Relaxed structures: F-43m CdSe(110) on F-43m NbRuSb(110)

1 cell of CdSe(110) on 1 of NbRuSb(110), with [1-10] along [1-10]; the film is strained by +0.6% and +0.6% in the plane and −0.6% along its normal. The learned potential PET-MAD placed the film on the substrate, for up to three pairs of terminations. DFT then relaxed up to 6 Å on each side of the interface, with the rest of the substrate held and the rest of the film rigid, and the same atoms of each slab alone.

The strained slab of F-43m CdSe(110) alone (11 Cd and 11 Se atoms), relaxed in r2SCAN+rVV10:
22
Lattice="4.3486 0 0 0 6.1499 0 0 0 35.84" pbc="T T F"
Se 2.107 0.204 7.019
Cd 4.28 5.153 7.741
Cd 2.106 1.622 9.223
Se 4.279 3.141 9.384
Se 2.105 0.091 11.44
Cd 4.281 4.716 11.53
Cd 2.101 1.599 13.622
Se 4.276 3.12 13.621
Se 2.101 0.045 15.769
Cd 4.276 4.674 15.77
Cd 2.101 1.599 17.918
Se 4.276 3.12 17.917
Se 2.101 0.045 20.066
Cd 4.276 4.674 20.067
Cd 2.101 1.599 22.215
Se 4.276 3.12 22.214
Cd 4.28 4.711 24.309
Se 2.104 0.088 24.391
Se 4.281 3.137 26.456
Cd 2.108 1.614 26.612
Cd 4.283 5.151 28.101
Se 2.109 0.208 28.821
